Relaxed point defects in Al2Si2O7 (C2/c)

Each is one defect in a periodic cell, named by the atoms that it adds and removes. Nearby atoms may have rearranged, and its site needn't be the most stable one. Unless it was free, the lattice is the bulk crystal's, which may come from another functional.

O in place of one Si atom (Al16O57Si15, charge +2), loosely relaxed in r2SCAN:
88
Lattice="-0.0093 -3.828 -8.7469 -6.9096 -7.6561 -0.0009 -10.3644 3.828 -0.0013" pbc="T T T"
Al -11.667 -7.079 -8.552
Al -8.191 -3.278 -8.592
Al -8.262 -10.876 -8.513
Al -4.768 -7.129 -8.547
O -16.916 -7.023 -7.899
O -9.257 -4.436 -7.858
O -13.4 -3.088 -7.923
O -6.439 -3.13 -7.95
O -5.828 -8.299 -7.823
O -12.734 -8.249 -7.843
O -9.994 -6.972 -7.85
O -2.372 -4.398 -7.794
O -12.365 -5.59 -7.602
O -8.829 -1.806 -7.577
O -8.873 -9.402 -7.55
O -5.425 -5.649 -7.546
Si -16.203 -5.816 -6.976
Si -9.281 -5.764 -6.978
Si -12.72 -1.919 -6.952
Si -5.806 -1.932 -6.984
O -14.708 -6.306 -6.611
O -11.219 -2.432 -6.616
O -4.314 -2.409 -6.562
O -7.789 -6.235 -6.548
Si -13.235 -5.755 -6.203
Si -9.727 -1.954 -6.194
Si -6.289 -5.778 -6.134
Si -2.817 -1.928 -6.138
O -10.169 -5.598 -5.596
O -6.713 -1.804 -5.614
O -6.666 -9.441 -5.541
O -3.186 -5.581 -5.534
O -13.251 -4.401 -5.372
O -9.738 -0.609 -5.353
O -9.761 -8.26 -5.261
O -12.535 -6.961 -5.343
O -5.571 -6.968 -5.267
O -6.262 -4.417 -5.307
O -9.046 -3.159 -5.305
O -2.094 -3.145 -5.303
Al -10.872 -7.088 -4.644
Al -7.373 -3.286 -4.591
Al -14.252 -3.221 -4.567
Al -10.793 0.523 -4.56
Al -6.588 -0.571 -4.283
Al -6.432 -8.223 -4.152
Al -9.927 -4.413 -4.232
Al -2.973 -4.341 -4.147
O -8.266 -4.566 -3.487
O -11.672 -0.715 -3.458
O -4.948 -0.693 -3.536
O -7.628 0.587 -3.518
O -7.493 -7.106 -3.358
O -15.089 -4.489 -3.441
O -11 -3.303 -3.395
O -10.601 -5.919 -3.266
O -7.184 -2.079 -3.251
O -3.604 -2.977 -3.196
O -14.101 -1.965 -3.219
O -10.394 1.713 -3.241
Si -14.486 -5.77 -2.613
Si -7.541 -5.726 -2.571
Si -10.971 -1.92 -2.604
Si -4.225 -1.717 -2.508
O -6.061 -5.175 -2.178
O -9.492 -1.408 -2.223
O -12.952 -5.464 -2.11
Si -11.402 -5.719 -1.884
Si -4.578 -5.702 -1.799
Si -8.008 -1.915 -1.831
O -3.266 -0.494 -1.706
O -11.368 1.868 -1.542
O -8.388 -5.9 -1.156
O -5.088 -2.119 -1.17
O -11.799 -2.002 -1.165
O -8.392 1.762 -1.183
O -4.363 0.365 -1.096
O -14.935 -3.227 -0.965
O -8.028 -3.241 -0.958
O -7.297 -0.701 -0.96
O -10.758 -4.615 -0.888
O -3.839 -4.524 -0.91
O -10.757 2.97 -0.888
O -11.159 0.732 -0.838
Al -9.061 -4.392 -0.177
Al -5.69 -0.682 -0.153
Al -12.557 -0.579 -0.2
Al -8.972 3.218 -0.171

O in place of one Si atom (Al16O57Si15, charge -2), loosely relaxed in r2SCAN:
88
Lattice="-0.0093 -3.828 -8.7469 -6.9096 -7.6561 -0.0009 -10.3644 3.828 -0.0013" pbc="T T T"
Al -11.679 -7.085 -8.557
Al -4.706 -7.046 -8.608
Al -8.22 -3.289 -8.558
Al -1.377 -3.308 -8.582
O -5.777 -8.242 -7.932
O -16.935 -6.952 -7.888
O -9.999 -6.965 -7.882
O -12.688 -8.29 -7.8
O -6.541 -3.165 -7.847
O -13.424 -3.095 -7.826
O -9.161 -4.485 -7.731
O -2.454 -4.369 -7.73
O -8.966 -9.458 -7.638
O -12.378 -5.622 -7.577
O -5.457 -5.606 -7.613
O -8.857 -1.781 -7.533
Si -5.867 -9.55 -7.028
Si -5.813 -1.989 -6.964
Si -9.252 -5.85 -6.92
Si -12.729 -1.9 -6.927
O -7.762 -6.395 -6.559
O -14.739 -6.195 -6.554
O -11.233 -2.392 -6.561
O -4.34 -2.522 -6.533
Si -13.22 -5.755 -6.155
Si -6.284 -5.821 -6.196
Si -2.844 -1.961 -6.184
Si -9.741 -1.915 -6.15
O -6.764 -9.316 -5.676
O -6.7 -1.826 -5.576
O -9.87 -8.215 -5.468
O -10.099 -5.639 -5.519
O -3.151 -5.552 -5.486
O -5.467 -6.967 -5.365
O -13.158 -4.381 -5.355
O -12.519 -6.962 -5.312
O -6.371 -4.483 -5.337
O -9.071 -3.128 -5.26
O -9.767 -0.566 -5.325
O -2.058 -3.062 -5.241
Al -7.394 -3.306 -4.577
Al -10.826 -7.157 -4.475
Al -14.181 -3.21 -4.548
Al -10.687 0.66 -4.482
Al -6.354 -8.252 -4.205
Al -9.988 -4.407 -4.172
Al -6.538 -0.6 -4.246
Al -2.959 -4.306 -4.129
O -7.37 -7.043 -3.489
O -8.297 -4.568 -3.463
O -15.042 -4.377 -3.478
O -11.023 -3.168 -3.465
O -4.959 -0.696 -3.502
O -7.614 0.496 -3.518
O -4.048 -3.177 -3.406
O -11.664 -0.587 -3.377
O -9.827 1.66 -3.314
O -10.746 -5.83 -3.222
O -7.188 -2.125 -3.225
O -14.024 -1.99 -3.174
Si -14.806 -5.821 -2.705
Si -3.986 -1.746 -2.652
Si -7.516 -5.748 -2.603
Si -10.989 -1.847 -2.571
O -2.659 -0.935 -2.64
O -13.153 -5.395 -2.231
O -6.04 -5.175 -2.179
O -9.485 -1.425 -2.176
Si -11.641 -5.712 -1.828
Si -4.544 -5.689 -1.781
Si -7.998 -1.936 -1.808
O -8.392 -5.932 -1.21
O -11.826 -2.009 -1.152
O -4.812 -1.988 -1.185
O -11.558 1.766 -1.185
O -8.434 1.743 -1.127
O -10.845 -4.496 -0.982
O -8.054 -3.282 -0.959
O -3.775 -4.5 -0.916
O -14.983 -3.204 -0.921
O -7.284 -0.742 -0.935
O -4.587 0.659 -0.893
O -10.822 2.958 -0.675
O -11.091 0.528 -0.548
Al -9.151 -4.443 -0.26
Al -5.608 -0.569 -0.231
Al -9.078 3.204 -0.187
Al -12.488 -0.535 -0.133

O in place of one Si atom (Al16O57Si15, charge -4), loosely relaxed in r2SCAN:
88
Lattice="-0.0093 -3.828 -8.7469 -6.9096 -7.6561 -0.0009 -10.3644 3.828 -0.0013" pbc="T T T"
Al -8.163 -10.847 -8.691
Al -11.75 -7.03 -8.557
Al -4.687 -7.014 -8.633
Al -8.59 -3.288 -8.609
O -5.718 -8.239 -7.93
O -10.045 -6.898 -7.869
O -6.642 -3.076 -7.926
O -16.906 -6.922 -7.783
O -2.181 -4.379 -7.825
O -13.42 -3.043 -7.823
O -12.688 -8.237 -7.724
O -8.974 -9.393 -7.634
O -12.422 -5.567 -7.605
O -5.545 -5.596 -7.648
O -9.004 -1.719 -7.59
O -8.744 -4.548 -7.414
Si -5.853 -9.515 -6.986
Si -5.864 -1.997 -6.997
Si -12.675 -1.867 -6.958
Si -9.182 -5.932 -6.835
O -4.358 -2.545 -6.615
O -7.75 -6.637 -6.494
O -14.742 -6.154 -6.476
O -11.247 -2.429 -6.45
Si -6.33 -5.873 -6.215
Si -13.216 -5.706 -6.165
Si -2.882 -1.951 -6.216
Si -9.744 -1.905 -6.132
O -6.788 -9.281 -5.668
O -3.178 -5.484 -5.553
O -6.677 -1.843 -5.558
O -10.078 -5.663 -5.469
O -9.947 -8.235 -5.446
O -5.435 -6.966 -5.39
O -6.415 -4.514 -5.399
O -12.531 -6.917 -5.303
O -13.149 -4.346 -5.345
O -2.086 -3.036 -5.261
O -9.765 -0.545 -5.32
O -9.061 -3.084 -5.191
Al -14.185 -3.175 -4.567
Al -10.881 -7.106 -4.511
Al -7.388 -3.382 -4.515
Al -10.709 0.666 -4.496
Al -6.379 -8.238 -4.215
Al -3.003 -4.276 -4.165
Al -6.517 -0.614 -4.232
Al -9.901 -4.44 -4.092
O -7.506 -7.026 -3.717
O -15.068 -4.338 -3.475
O -11.054 -3.243 -3.458
O -4.194 -3.196 -3.512
O -4.904 -0.683 -3.494
O -11.697 -0.629 -3.466
O -7.592 0.51 -3.521
O -8.233 -4.633 -3.41
O -9.825 1.656 -3.344
O -10.753 -5.861 -3.184
O -7.163 -2.123 -3.213
O -14.001 -1.973 -3.199
Si -14.863 -5.808 -2.72
Si -11.037 -1.88 -2.631
Si -4.038 -1.834 -2.622
Si -7.468 -6.059 -2.436
O -2.608 -1.307 -2.385
O -9.515 -1.459 -2.333
O -13.191 -5.383 -2.241
O -6.006 -5.304 -2.166
Si -11.69 -5.717 -1.814
Si -4.466 -5.664 -1.755
Si -8.05 -1.919 -1.843
O -7.05 -7.561 -1.281
O -8.603 -5.803 -1.228
O -11.845 -1.998 -1.2
O -4.996 -2.013 -1.224
O -8.512 1.844 -1.157
O -3.731 -4.409 -0.963
O -7.44 -0.671 -0.987
O -10.938 -4.485 -0.944
O -8.122 -3.21 -0.924
O -4.664 0.624 -0.915
O -11.395 0.882 -0.929
O -14.739 -3.124 -0.809
Al -9.229 -4.387 -0.268
Al -16.012 -4.268 -0.314
Al -5.786 -0.533 -0.245
Al -12.329 -0.417 -0.191
O -10.429 0.035 -0.079

O in place of one Si atom (Al16O57Si15, charge -6), loosely relaxed in r2SCAN:
88
Lattice="-0.0093 -3.828 -8.7469 -6.9096 -7.6561 -0.0009 -10.3644 3.828 -0.0013" pbc="T T T"
Al -11.656 -7.17 -8.486
Al -4.69 -7.057 -8.536
O -2.431 -4.411 -7.995
O -9.593 -4.244 -7.966
O -13.298 -3.147 -7.889
O -5.763 -8.214 -7.822
O -16.86 -6.922 -7.845
O -10.04 -6.823 -7.831
O -12.661 -8.28 -7.656
O -6.348 -3.223 -7.697
O -5.373 -5.618 -7.564
O -8.838 -9.171 -7.473
O -12.407 -5.645 -7.522
O -8.682 -1.504 -7.441
Si -9.376 -5.543 -7.054
Si -5.895 -9.574 -6.969
Si -12.621 -1.849 -7.036
Si -5.76 -2.018 -6.879
O -7.816 -5.91 -6.706
O -14.728 -6.131 -6.454
O -4.224 -2.397 -6.46
O -11.166 -2.232 -6.413
Si -6.279 -5.731 -6.172
Si -9.573 -1.816 -6.17
Si -13.223 -5.737 -6.096
Si -2.727 -1.855 -6.145
O -6.713 -9.366 -5.554
O -3.187 -5.552 -5.627
O -10.137 -5.484 -5.544
O -5.524 -6.951 -5.4
O -6.564 -1.84 -5.437
O -13.141 -4.368 -5.271
O -8.966 -3.128 -5.295
O -2.045 -3.114 -5.311
O -9.767 -8.217 -5.21
O -12.491 -6.936 -5.244
O -6.178 -4.45 -5.218
O -9.581 -0.581 -5.146
Al -10.808 -7.015 -4.563
Al -14.309 -3.221 -4.625
Al -7.336 -3.363 -4.503
Al -10.741 0.553 -4.537
Al -2.974 -4.362 -4.226
Al -9.847 -4.312 -4.081
Al -6.453 -0.629 -4.116
Al -6.569 -8.403 -3.928
O -7.608 -6.978 -3.907
O -11.71 -0.829 -3.583
O -15.128 -4.514 -3.505
O -8.198 -4.636 -3.439
O -3.865 -3.132 -3.367
O -4.791 -0.688 -3.435
O -7.437 0.597 -3.408
O -14.121 -2.021 -3.253
O -10.721 -5.795 -3.221
O -10.658 -3.076 -3.159
O -7.233 -2.109 -3.186
O -10.376 1.539 -3.182
Si -14.509 -5.725 -2.555
Si -7.483 -6.083 -2.538
Si -3.942 -1.78 -2.505
Si -11.028 -1.679 -2.332
O -6.06 -5.256 -2.21
O -13.017 -5.189 -2.132
O -2.572 -1.12 -2.068
O -9.446 -1.201 -1.936
Si -4.586 -5.794 -1.789
Si -11.529 -5.718 -1.775
O -6.894 -7.568 -1.719
Si -7.987 -1.957 -1.718
O -8.646 -6.079 -1.313
O -12.053 -2.35 -1.158
O -11.408 -0.147 -1.242
O -8.497 1.695 -1.233
O -4.834 -2.073 -1.146
O -8.144 -3.354 -0.985
O -4.653 0.558 -1.016
O -3.89 -4.567 -0.91
O -14.831 -3.282 -0.911
O -7.17 -0.89 -0.91
O -10.794 -4.624 -0.804
Al -1.499 -0.466 -0.832
Al -9.901 0.618 -0.717
Al -9.056 -4.647 -0.277
Al -12.625 -0.754 -0.192
O -10.723 2.104 -0.21
Al -9.229 3.281 -0.19
Al -5.686 -0.533 -0.117

O in place of one Si atom (Al16O57Si15, charge +1, atomic moments summing to 0.9 μB), loosely relaxed in r2SCAN:
88
Lattice="-0.0093 -3.828 -8.7469 -6.9096 -7.6561 -0.0009 -10.3644 3.828 -0.0013" pbc="T T T"
Al -11.657 -7.067 -8.555
Al -4.761 -7.125 -8.552
Al -8.201 -3.268 -8.6
Al -1.36 -3.283 -8.543
O -6.442 -3.119 -7.957
O -5.853 -8.283 -7.885
O -16.925 -7.01 -7.901
O -9.981 -6.98 -7.859
O -13.432 -3.088 -7.878
O -12.709 -8.243 -7.836
O -9.212 -4.451 -7.838
O -2.448 -4.377 -7.763
O -8.892 -9.43 -7.575
O -12.345 -5.577 -7.596
O -5.442 -5.642 -7.554
O -8.839 -1.806 -7.582
Si -16.22 -5.786 -7.015
Si -9.262 -5.784 -6.977
Si -5.801 -1.931 -6.987
Si -12.747 -1.903 -6.938
O -14.709 -6.247 -6.636
O -11.238 -2.391 -6.593
O -7.783 -6.277 -6.535
O -4.321 -2.422 -6.548
Si -13.232 -5.737 -6.207
Si -9.732 -1.936 -6.196
Si -2.811 -1.945 -6.152
Si -6.288 -5.796 -6.134
O -6.687 -9.414 -5.613
O -10.156 -5.605 -5.599
O -6.712 -1.804 -5.618
O -3.196 -5.575 -5.51
O -12.537 -6.959 -5.353
O -13.221 -4.398 -5.351
O -9.708 -0.597 -5.351
O -9.769 -8.262 -5.291
O -5.552 -6.977 -5.281
O -6.284 -4.426 -5.319
O -9.055 -3.151 -5.306
O -2.084 -3.144 -5.3
Al -10.871 -7.092 -4.658
Al -7.381 -3.287 -4.596
Al -14.247 -3.223 -4.556
Al -10.757 0.558 -4.567
Al -6.576 -0.573 -4.285
Al -6.436 -8.267 -4.159
Al -9.927 -4.412 -4.235
Al -2.95 -4.338 -4.133
O -8.267 -4.562 -3.489
O -11.655 -0.724 -3.472
O -4.931 -0.699 -3.547
O -7.6 0.582 -3.513
O -7.471 -7.093 -3.395
O -15.074 -4.483 -3.447
O -10.993 -3.307 -3.387
O -10.613 -5.917 -3.278
O -7.173 -2.083 -3.253
O -10.322 1.692 -3.29
O -3.603 -2.977 -3.192
O -14.088 -1.966 -3.203
Si -14.501 -5.77 -2.616
Si -7.528 -5.734 -2.585
Si -10.969 -1.916 -2.6
Si -4.204 -1.709 -2.503
O -6.051 -5.168 -2.189
O -9.482 -1.424 -2.226
O -12.959 -5.448 -2.112
Si -11.412 -5.705 -1.895
Si -4.571 -5.7 -1.785
Si -8.002 -1.922 -1.832
O -3.264 -0.473 -1.697
O -11.473 1.832 -1.399
O -8.38 -5.909 -1.172
O -5.078 -2.109 -1.171
O -11.8 -2.013 -1.167
O -8.393 1.762 -1.186
O -4.386 0.38 -1.11
O -14.962 -3.23 -0.961
O -8.022 -3.247 -0.958
O -7.295 -0.702 -0.966
O -10.754 -4.612 -0.898
O -3.819 -4.522 -0.902
O -10.813 2.961 -0.768
O -11.177 0.654 -0.724
Al -9.049 -4.416 -0.19
Al -5.693 -0.673 -0.155
Al -12.524 -0.54 -0.186
Al -9.041 3.209 -0.2

O in place of one Si atom (Al16O57Si15, charge -1, atomic moments summing to 0.9 μB), loosely relaxed in r2SCAN:
88
Lattice="-0.0093 -3.828 -8.7469 -6.9096 -7.6561 -0.0009 -10.3644 3.828 -0.0013" pbc="T T T"
Al -11.654 -7.084 -8.565
Al -4.746 -7.061 -8.594
Al -8.215 -3.277 -8.564
Al -1.398 -3.325 -8.613
O -5.805 -8.267 -7.941
O -16.947 -6.981 -7.929
O -12.689 -8.283 -7.832
O -9.987 -6.972 -7.848
O -9.223 -4.458 -7.784
O -2.434 -4.417 -7.768
O -6.554 -3.16 -7.817
O -13.44 -3.119 -7.847
O -8.957 -9.464 -7.626
O -12.368 -5.615 -7.587
O -5.449 -5.606 -7.579
O -8.876 -1.792 -7.563
Si -5.872 -9.586 -7.054
Si -5.823 -1.962 -6.962
Si -9.262 -5.803 -6.942
Si -12.743 -1.931 -6.933
O -7.774 -6.313 -6.554
O -14.737 -6.246 -6.616
O -4.347 -2.482 -6.54
O -11.249 -2.426 -6.547
Si -13.243 -5.768 -6.186
Si -6.285 -5.797 -6.162
Si -2.846 -1.96 -6.18
Si -9.748 -1.939 -6.169
O -6.751 -9.366 -5.701
O -6.69 -1.788 -5.562
O -10.123 -5.618 -5.544
O -3.202 -5.589 -5.514
O -9.816 -8.252 -5.37
O -13.224 -4.414 -5.353
O -12.52 -6.963 -5.329
O -5.53 -6.988 -5.335
O -6.323 -4.458 -5.298
O -9.045 -3.14 -5.286
O -2.104 -3.13 -5.296
O -9.759 -0.59 -5.342
Al -10.846 -7.105 -4.562
Al -7.375 -3.277 -4.572
Al -14.251 -3.241 -4.559
Al -10.773 0.605 -4.569
Al -6.442 -8.297 -4.189
Al -9.947 -4.408 -4.183
Al -2.993 -4.35 -4.154
Al -6.51 -0.576 -4.21
O -7.435 -7.045 -3.484
O -15.102 -4.459 -3.463
O -8.275 -4.538 -3.458
O -10.995 -3.213 -3.454
O -4.876 -0.676 -3.494
O -7.525 0.601 -3.456
O -3.975 -3.15 -3.379
O -11.7 -0.661 -3.429
O -10.234 1.678 -3.341
O -10.656 -5.875 -3.219
O -7.182 -2.072 -3.222
O -14.069 -2.016 -3.199
Si -14.49 -5.715 -2.61
Si -7.523 -5.739 -2.606
Si -10.987 -1.872 -2.596
Si -4.034 -1.77 -2.566
O -12.98 -5.209 -2.217
O -6.047 -5.184 -2.185
O -9.493 -1.413 -2.188
O -2.712 -0.974 -2.204
Si -11.501 -5.703 -1.807
Si -4.556 -5.693 -1.792
Si -8.004 -1.909 -1.8
O -11.366 1.732 -1.361
O -8.385 -5.919 -1.203
O -11.816 -2.005 -1.161
O -4.947 -2.026 -1.177
O -8.346 1.78 -1.152
O -10.755 -4.494 -0.961
O -3.795 -4.497 -0.937
O -14.954 -3.204 -0.93
O -8.025 -3.248 -0.943
O -7.301 -0.707 -0.927
O -4.626 0.657 -0.893
O -10.785 2.944 -0.747
O -11.135 0.607 -0.538
Al -9.086 -4.422 -0.222
Al -12.524 -0.555 -0.159
Al -5.634 -0.571 -0.193
Al -9.045 3.22 -0.19

O in place of one Si atom (Al16O57Si15, charge -3, atomic moments summing to 0.9 μB), loosely relaxed in r2SCAN:
88
Lattice="-0.0093 -3.828 -8.7469 -6.9096 -7.6561 -0.0009 -10.3644 3.828 -0.0013" pbc="T T T"
Al -8.156 -10.986 -8.698
Al -4.736 -7.05 -8.571
Al -8.219 -3.225 -8.565
Al -11.661 -7.054 -8.53
O -5.876 -8.167 -7.91
O -9.977 -6.928 -7.87
O -12.663 -8.289 -7.834
O -16.908 -6.895 -7.794
O -9.134 -4.451 -7.757
O -2.362 -4.396 -7.824
O -13.445 -3.113 -7.817
O -6.543 -3.136 -7.843
O -8.94 -9.448 -7.653
O -12.39 -5.601 -7.585
O -5.432 -5.566 -7.587
O -8.899 -1.75 -7.584
Si -5.902 -9.471 -6.984
Si -5.807 -1.958 -6.963
Si -12.734 -1.892 -6.958
Si -9.238 -5.8 -6.916
O -7.741 -6.344 -6.596
O -14.754 -6.041 -6.55
O -4.335 -2.511 -6.555
O -11.246 -2.379 -6.534
Si -6.279 -5.797 -6.171
Si -2.819 -1.984 -6.227
Si -9.738 -1.893 -6.177
Si -13.213 -5.727 -6.139
O -6.804 -9.275 -5.645
O -6.699 -1.795 -5.586
O -9.804 -8.263 -5.451
O -10.033 -5.61 -5.519
O -3.214 -5.557 -5.541
O -12.599 -6.965 -5.351
O -5.514 -6.95 -5.318
O -13.148 -4.359 -5.308
O -6.355 -4.437 -5.337
O -9.058 -3.101 -5.286
O -2.103 -3.139 -5.295
O -9.733 -0.556 -5.325
Al -7.392 -3.255 -4.585
Al -14.259 -3.239 -4.563
Al -10.766 0.622 -4.538
Al -6.53 -0.492 -4.299
Al -9.938 -4.436 -4.206
Al -2.986 -4.37 -4.167
Al -6.519 -8.343 -4.06
Al -10.345 -7.468 -4.015
O -7.564 -6.995 -3.611
O -8.258 -4.513 -3.468
O -11.698 -0.739 -3.488
O -4.991 -0.749 -3.499
O -15.127 -4.445 -3.449
O -10.963 -3.26 -3.422
O -4.032 -3.23 -3.375
O -7.567 0.598 -3.442
O -10.28 1.634 -3.27
O -10.59 -5.889 -3.159
O -14.055 -2.032 -3.194
O -7.237 -2.049 -3.249
O -2.775 -0.894 -2.706
Si -7.553 -5.756 -2.617
Si -14.511 -5.716 -2.607
Si -11.005 -1.907 -2.589
Si -4.074 -1.818 -2.628
O -12.971 -5.227 -2.252
O -6.047 -5.288 -2.209
O -9.531 -1.406 -2.144
Si -11.494 -5.678 -1.794
Si -4.546 -5.739 -1.776
Si -8.016 -1.881 -1.816
O -11.932 0.813 -1.281
O -8.438 -5.836 -1.231
O -11.868 -2.038 -1.179
O -4.829 -1.999 -1.16
O -8.315 1.798 -1.144
O -8.019 -3.216 -0.952
O -0.299 -0.508 -0.994
O -10.772 -4.471 -0.938
O -3.875 -4.527 -0.887
O -14.857 -3.222 -0.887
O -7.278 -0.694 -0.949
O -4.603 0.66 -0.907
O -10.995 0.439 -0.368
Al -16.046 -4.37 -0.254
Al -9.084 -4.395 -0.228
Al -12.56 -0.563 -0.18
Al -5.626 -0.548 -0.202

O in place of one Si atom (Al16O57Si15, charge -5, atomic moments summing to 0.9 μB), loosely relaxed in r2SCAN:
88
Lattice="-0.0093 -3.828 -8.7469 -6.9096 -7.6561 -0.0009 -10.3644 3.828 -0.0013" pbc="T T T"
Al -11.639 -7.171 -8.475
Al -4.726 -7.074 -8.518
O -2.4 -4.438 -8.021
O -9.632 -4.217 -8.044
O -13.332 -3.157 -7.875
O -5.811 -8.213 -7.769
O -16.797 -6.948 -7.823
O -10.012 -6.828 -7.839
O -12.677 -8.286 -7.683
O -6.33 -3.236 -7.686
O -5.378 -5.619 -7.561
O -12.41 -5.653 -7.515
O -8.782 -9.185 -7.444
O -8.603 -1.56 -7.336
Si -9.391 -5.486 -7.096
Si -12.656 -1.859 -7.032
Si -16.271 -5.746 -6.911
Si -5.747 -2.018 -6.887
O -7.835 -5.86 -6.692
O -4.202 -2.375 -6.476
O -11.165 -2.242 -6.498
O -14.73 -6.117 -6.42
Si -6.287 -5.706 -6.177
Si -13.217 -5.728 -6.083
Si -9.596 -1.851 -6.139
Si -2.707 -1.849 -6.128
O -10.162 -5.471 -5.57
O -3.193 -5.546 -5.623
O -6.708 -9.401 -5.458
O -5.56 -6.924 -5.371
O -6.547 -1.836 -5.439
O -13.134 -4.353 -5.267
O -8.989 -3.153 -5.283
O -2.045 -3.107 -5.272
O -9.748 -8.206 -5.204
O -12.488 -6.935 -5.242
O -6.186 -4.442 -5.197
O -9.613 -0.619 -5.125
Al -10.808 -7.017 -4.572
Al -14.332 -3.228 -4.626
Al -7.339 -3.325 -4.533
Al -10.748 0.511 -4.49
Al -2.999 -4.363 -4.217
Al -9.887 -4.316 -4.109
Al -6.442 -0.627 -4.116
O -7.687 -6.995 -3.908
Al -6.559 -8.465 -3.799
O -11.738 -0.851 -3.576
O -8.222 -4.628 -3.459
O -15.11 -4.538 -3.507
O -4.785 -0.693 -3.435
O -7.404 0.6 -3.389
O -3.882 -3.143 -3.345
O -10.679 -5.81 -3.216
O -10.669 -3.09 -3.154
O -7.266 -2.097 -3.201
O -14.147 -2.026 -3.248
O -10.275 1.405 -3.071
Si -7.545 -5.953 -2.602
Si -14.444 -5.715 -2.545
Si -3.949 -1.784 -2.494
Si -11.055 -1.701 -2.336
O -6.095 -5.261 -2.214
O -12.962 -5.147 -2.153
O -6.993 -7.643 -2.098
O -2.567 -1.127 -2.072
O -9.481 -1.168 -1.951
Si -4.617 -5.797 -1.798
Si -11.497 -5.718 -1.772
Si -8.012 -1.936 -1.73
O -8.561 -6.088 -1.263
O -11.483 -0.094 -1.243
O -8.384 1.697 -1.191
O -12.053 -2.348 -1.143
O -4.837 -2.081 -1.134
O -8.162 -3.353 -1.028
O -14.927 -3.32 -0.966
O -4.649 0.556 -1.02
Al -9.927 0.688 -0.985
O -3.931 -4.611 -0.871
O -7.178 -0.895 -0.912
Al -1.521 -0.398 -0.86
O -10.759 -4.635 -0.793
O -10.583 2.283 -0.351
Al -9.042 -4.606 -0.219
Al -12.641 -0.752 -0.174
Al -5.69 -0.539 -0.125
Al -9.037 3.202 -0.004

Al in place of one O atom (Al17O55Si16, charge +1), loosely relaxed in r2SCAN:
88
Lattice="-0.0093 -3.828 -8.7469 -6.9096 -7.6561 -0.0009 -10.3644 3.828 -0.0013" pbc="T T T"
Al -4.558 -6.905 -8.681
Al -1.324 -3.341 -8.572
Al -11.697 -7.077 -8.544
Al -8.187 -3.267 -8.534
Al -6.717 -7.623 -8.198
O -9.982 -7.016 -7.856
O -12.692 -8.271 -7.783
O -16.97 -7.119 -7.753
O -9.215 -4.478 -7.82
O -2.384 -4.482 -7.831
O -13.368 -3.167 -7.798
O -6.542 -3.116 -7.813
O -9.003 -9.515 -7.609
O -12.344 -5.615 -7.57
O -5.179 -5.313 -7.464
O -8.865 -1.802 -7.549
Si -6.039 -9.594 -6.98
Si -9.204 -5.836 -7.016
O -7.574 -6.376 -6.879
Si -12.7 -1.95 -6.915
Si -5.835 -1.942 -6.912
O -14.798 -6.037 -6.684
O -4.369 -2.486 -6.483
O -11.2 -2.404 -6.521
Si -13.269 -5.735 -6.198
Si -6.129 -5.706 -6.194
Si -2.861 -2.004 -6.14
Si -9.706 -1.93 -6.13
O -9.944 -5.674 -5.561
O -6.72 -9.485 -5.474
O -3.175 -5.619 -5.497
O -6.69 -1.791 -5.498
O -5.528 -7.005 -5.385
O -9.756 -8.28 -5.349
O -12.543 -6.954 -5.333
O -13.185 -4.437 -5.285
O -9.013 -3.158 -5.276
O -2.103 -3.177 -5.271
O -6.421 -4.501 -5.234
O -9.687 -0.623 -5.224
Al -10.826 -7.088 -4.643
Al -14.243 -3.276 -4.55
Al -7.377 -3.259 -4.507
Al -10.79 0.53 -4.516
Al -6.469 -8.256 -4.184
Al -9.922 -4.405 -4.211
Al -6.469 -0.567 -4.169
Al -3.002 -4.413 -4.136
O -7.483 -7.024 -3.502
O -15.184 -4.524 -3.468
O -10.996 -3.236 -3.483
O -4.777 -0.663 -3.518
O -8.293 -4.494 -3.364
O -4.05 -3.205 -3.429
O -11.684 -0.709 -3.408
O -7.537 0.559 -3.395
O -10.672 -5.86 -3.287
O -14.123 -2.054 -3.188
O -10.53 1.73 -3.165
O -7.101 -2.114 -3.116
Si -14.487 -5.726 -2.59
Si -7.55 -5.737 -2.579
Si -10.983 -1.941 -2.566
Si -3.999 -1.817 -2.649
O -13.01 -5.157 -2.255
O -2.488 -1.356 -2.307
O -6.086 -5.22 -2.075
O -9.461 -1.582 -2.084
Si -11.527 -5.656 -1.89
Si -1.051 -1.906 -1.798
Si -4.556 -5.709 -1.749
Si -7.943 -1.964 -1.714
O -8.444 -5.942 -1.186
O -11.845 -2.063 -1.164
O -4.738 -1.835 -1.191
O -8.377 1.752 -1.153
O -10.819 -4.453 -1.014
O -4.587 0.729 -0.954
O -3.779 -4.505 -0.935
O -14.952 -3.211 -0.875
O -0.358 -0.694 -0.939
O -11.459 0.604 -0.916
O -7.959 -3.354 -0.754
O -7.24 -0.779 -0.837
Al -9.255 -4.541 -0.236
Al -12.489 -0.584 -0.183
Al -5.539 -0.472 -0.169
Al -9.073 3.233 -0.159
